Relaxed structures from a DFT study of F on O's site in amorphous In-Ga-Zn oxide (In:Ga:Zn = 5:1:3)

They can include metastable forms and reference structures, such as a clean host or a free molecule. Learned potentials proposed many of the starting structures, and made any amorphous part.

A periodic cell (FGa8In40O95Zn24, charge +1), relaxed in r2SCAN:
168
Lattice="13.0195 0 0 0 13.0195 0 0 0 13.0195" pbc="T T T"
In 12.853 6.326 0.163
O 0.588 8.461 0.247
O 10.9 10.485 0.162
In 1.387 1.13 0.31
O 9.495 2.276 0.523
In 3.956 12.139 0.539
In 11.648 2.71 0.637
O 4.04 5.184 0.59
O 11.109 7.249 0.582
In 8.946 7.319 0.592
O 6.924 7.97 0.564
O 12.313 0.536 0.675
In 7.842 3.704 0.71
In 2.676 8.829 0.716
Ga 6.231 9.648 0.946
In 2.133 4.266 0.978
O 2.41 10.861 0.958
O 5.871 2.908 1.143
In 5.2 6.882 1.069
O 0.624 2.814 1.445
Zn 9.108 0.646 1.546
In 11.829 9.097 1.472
Zn 9.331 10.762 1.515
O 4.722 8.895 1.846
O 7.392 10.775 1.788
Zn 5.8 1.05 1.894
O 0.667 5.819 2.041
O 2.4 0.711 2.138
O 9.658 8.914 2.058
O 11.04 3.777 2.389
Zn 12.096 12.671 2.395
O 4.874 12.432 2.532
O 12.71 10.818 2.646
O 10.124 12.33 2.559
O 7.577 0.602 2.7
In 4.782 3.948 2.699
O 8.841 6.242 2.656
O 2.121 8.654 2.74
Zn 1.615 10.778 2.712
O 7.91 3.833 2.758
O 5.607 5.823 2.764
O 2.741 3.653 2.895
Ga 1.527 2.067 3.217
Ga 9.621 4.458 3.359
Zn 0.868 7.405 3.382
In 12.561 4.751 3.47
O 12.046 8.3 3.498
In 6.6 11.652 3.522
O 0.065 0.834 3.564
O 5.405 2.137 3.613
Zn 7.244 5.763 3.657
In 10.021 7.646 3.703
Zn 3.325 12.869 3.746
In 3.893 9.176 3.788
In 7.53 2.166 4.084
O 10.823 5.673 4.304
O 2.747 11.044 4.259
O 0.641 3.297 4.424
Zn 9.62 12.216 4.421
O 5.628 10.138 4.535
In 12.37 10.169 4.655
O 9.197 3.297 4.852
O 0.834 6.157 4.868
O 2.819 1.359 4.954
O 4.227 4.378 5.07
In 2.193 4.558 5.057
O 4.313 7.662 5.153
O 7.806 12.301 5.151
Ga 12.765 0.631 5.306
O 10.442 10.65 5.311
O 10.858 0.579 5.547
O 6.971 5.512 5.523
O 9.095 7.933 5.536
O 0.935 9.196 5.524
In 4.664 2.351 5.582
O 0.104 11.901 5.826
O 6.717 2.39 5.962
Zn 5.034 6.002 5.955
Zn 10.373 2.383 6.082
Zn 10.782 5.787 6.227
Zn 0.449 7.512 6.288
In 5.418 9.035 6.316
In 1.984 10.776 6.42
O 11.488 3.975 6.636
O 0.372 1.614 6.747
In 7.821 3.959 6.724
Zn 7.946 6.869 6.717
Ga 7.413 12.022 6.95
In 10.108 8.974 6.984
In 11.008 12.029 7.013
O 3.332 12.27 7.011
O 1.611 4.258 7.096
O 11.603 7.312 7.113
In 2.311 0.997 7.185
Ga 0.044 3.365 7.31
O 6.277 7.49 7.341
O 9.194 5.452 7.364
O 3.63 9.583 7.392
O 6.376 10.563 7.456
O 4.06 2.106 7.61
O 9.269 2.586 7.679
O 11.627 10.108 7.656
O 6.525 0.333 7.815
O 4.314 5.49 7.802
O 9.041 11.783 7.849
O 1.209 7.537 8.077
Zn 4.581 11.179 8.128
Zn 7.739 1.676 8.484
In 2.156 5.642 8.6
O 8.825 8.67 8.632
O 6.823 3.527 8.673
In 10.386 4.149 8.68
O 1.429 10.695 8.682
O 11.957 12.763 8.678
Zn 4.991 0.673 8.874
In 4.699 3.73 8.921
O 12.299 3.153 9.025
In 2.545 8.854 9.05
Zn 7.09 9.589 9.129
In 5.429 6.833 9.18
In 12.292 7.232 9.166
O 1.743 0.792 9.312
In 12.396 10.823 9.408
O 0.326 5.576 9.698
O 7.484 6.389 9.734
Ga 8.886 11.93 9.748
In 12.611 1.27 9.848
O 3.275 7.015 9.849
O 5.417 8.839 9.765
O 10.498 6.189 9.88
Ga 8.996 7.36 9.935
O 4.439 12.043 9.867
O 8.36 0.648 10.016
O 2.805 4.117 9.991
O 4.686 2.012 10.274
In 2.296 11.883 10.337
O 7.42 11.04 10.374
O 9.424 3.723 10.49
In 7.382 4.52 10.549
O 12.243 8.899 10.471
O 10.422 11.219 10.52
O 5.3 5.103 10.634
In 2.595 2.138 10.737
Zn 0.242 4.184 10.982
O 2.558 9.777 11.03
O 11.121 1.179 11.334
O 0.212 11.54 11.265
Zn 6.004 11.917 11.305
In 9.15 1.815 11.45
Zn 4.508 9.186 11.371
O 0.62 2.279 11.48
Zn 10.457 9.484 11.469
Zn 10.223 5.164 11.645
In 3.449 5.702 11.555
O 9.181 8.129 11.6
Zn 0.653 9.627 11.718
O 7.225 2.859 11.848
O 2.67 0.061 12.049
In 11.385 12.304 12.197
In 5.194 2.265 12.293
O 1.468 5.359 12.308
O 11.834 4.474 12.432
O 3.91 7.668 12.531
O 5.241 10.531 12.631
O 8.531 5.382 12.677
O 5.582 0.258 12.802
O 3.118 2.674 12.758
F 9.186 12.685 12.818

A periodic cell (FGa8In40O95Zn24, charge +1), relaxed in HSE06:
168
Lattice="13.0195 0 0 0 13.0195 0 0 0 13.0195" pbc="T T T"
In 12.857 6.322 0.183
O 10.916 10.483 0.161
In 1.385 1.123 0.299
O 0.597 8.463 0.255
O 9.508 2.275 0.509
In 3.966 12.124 0.534
O 4.043 5.188 0.563
In 8.957 7.317 0.589
O 11.122 7.256 0.574
O 6.93 7.957 0.577
O 12.31 0.547 0.665
In 11.649 2.724 0.663
In 7.85 3.699 0.691
In 2.674 8.814 0.739
In 2.146 4.251 0.952
Ga 6.235 9.633 0.958
O 2.447 10.838 0.972
O 5.879 2.906 1.121
In 5.202 6.878 1.062
O 0.63 2.812 1.421
In 11.83 9.097 1.466
Zn 9.333 10.76 1.526
Zn 9.103 0.643 1.551
O 7.385 10.758 1.815
Zn 5.805 1.053 1.9
O 4.734 8.873 1.858
O 0.659 5.821 2.047
O 2.365 0.709 2.143
O 9.665 8.904 2.05
O 11.053 3.787 2.399
Zn 12.097 12.68 2.394
O 4.876 12.44 2.534
O 10.122 12.331 2.57
O 7.579 0.624 2.719
O 7.929 3.844 2.729
In 4.77 3.945 2.656
O 5.602 5.802 2.738
O 8.85 6.249 2.681
Zn 1.622 10.766 2.712
O 12.716 10.823 2.65
O 2.137 8.645 2.752
O 2.746 3.649 2.858
Ga 1.503 2.082 3.184
Ga 9.628 4.474 3.354
Zn 0.862 7.41 3.382
In 12.563 4.769 3.474
O 12.042 8.318 3.486
In 6.586 11.643 3.53
O 0.041 0.862 3.575
O 5.405 2.179 3.599
Zn 7.231 5.76 3.645
In 10.03 7.652 3.701
Zn 3.314 12.873 3.747
In 3.903 9.176 3.791
In 7.515 2.211 4.06
O 10.837 5.681 4.303
O 2.752 11.035 4.262
O 0.657 3.321 4.397
Zn 9.618 12.209 4.436
O 5.619 10.136 4.546
In 12.369 10.185 4.65
O 9.187 3.31 4.834
O 0.84 6.167 4.872
O 2.851 1.357 4.974
O 4.189 4.389 5.08
In 2.175 4.566 5.077
O 4.314 7.678 5.158
O 7.796 12.256 5.151
Ga 12.764 0.63 5.317
O 10.459 10.653 5.323
O 6.963 5.51 5.519
O 9.135 7.927 5.543
O 0.907 9.214 5.545
O 10.863 0.579 5.573
In 4.659 2.378 5.569
O 0.11 11.904 5.818
O 6.706 2.411 5.935
Zn 5.022 6.007 5.957
Zn 10.354 2.391 6.07
Zn 10.776 5.786 6.231
Zn 0.453 7.518 6.303
In 5.404 9.039 6.328
In 1.974 10.779 6.423
O 11.482 3.971 6.644
O 0.4 1.631 6.733
In 7.805 3.96 6.722
Zn 7.94 6.872 6.695
In 10.127 8.951 7.004
Ga 7.406 12.017 6.953
In 10.999 12.025 7.024
O 3.304 12.265 7.025
O 1.582 4.287 7.105
O 11.609 7.303 7.138
In 2.325 1.005 7.18
Ga 0.035 3.364 7.323
O 6.271 7.494 7.336
O 9.181 5.439 7.358
O 3.62 9.582 7.402
O 6.366 10.562 7.459
O 4.058 2.123 7.602
O 9.249 2.596 7.667
O 11.599 10.119 7.679
O 6.521 0.334 7.809
O 4.31 5.494 7.816
O 9.035 11.811 7.855
O 1.211 7.527 8.093
Zn 4.571 11.18 8.127
Zn 7.74 1.668 8.485
In 2.155 5.643 8.616
O 8.829 8.646 8.628
O 6.806 3.525 8.662
In 10.37 4.139 8.668
O 1.425 10.693 8.688
O 11.981 12.76 8.667
Zn 4.984 0.686 8.867
In 4.689 3.737 8.921
O 12.274 3.139 9.02
In 2.532 8.853 9.045
Zn 7.096 9.588 9.131
In 5.436 6.83 9.178
In 12.297 7.214 9.179
O 1.754 0.797 9.315
In 12.401 10.825 9.408
O 0.331 5.569 9.708
O 7.486 6.375 9.747
In 12.614 1.266 9.84
O 5.442 8.814 9.787
Ga 8.892 11.941 9.754
O 10.5 6.179 9.872
O 3.274 7.021 9.853
Ga 8.997 7.345 9.938
O 4.431 12.052 9.862
O 8.37 0.659 10.028
O 2.807 4.12 9.997
O 4.68 2.024 10.276
In 2.294 11.884 10.333
O 7.428 11.049 10.364
O 9.416 3.724 10.478
In 7.368 4.502 10.522
O 12.254 8.892 10.456
O 10.425 11.221 10.519
O 5.296 5.11 10.619
In 2.596 2.143 10.733
Zn 0.244 4.185 11.001
O 2.562 9.779 11.007
O 11.119 1.143 11.303
O 0.21 11.531 11.261
Zn 5.999 11.899 11.301
In 9.175 1.828 11.439
Zn 4.5 9.176 11.373
O 0.627 2.27 11.465
In 3.451 5.713 11.547
Zn 10.467 9.482 11.464
Zn 10.224 5.157 11.64
O 9.196 8.117 11.598
Zn 0.664 9.614 11.708
O 7.23 2.867 11.838
O 2.657 0.035 12.063
In 11.392 12.297 12.194
In 5.202 2.25 12.284
O 1.472 5.369 12.322
O 11.835 4.471 12.446
O 3.898 7.67 12.549
O 5.252 10.519 12.641
O 3.125 2.657 12.746
O 8.557 5.38 12.705
O 5.568 0.254 12.801
F 9.196 12.665 12.843
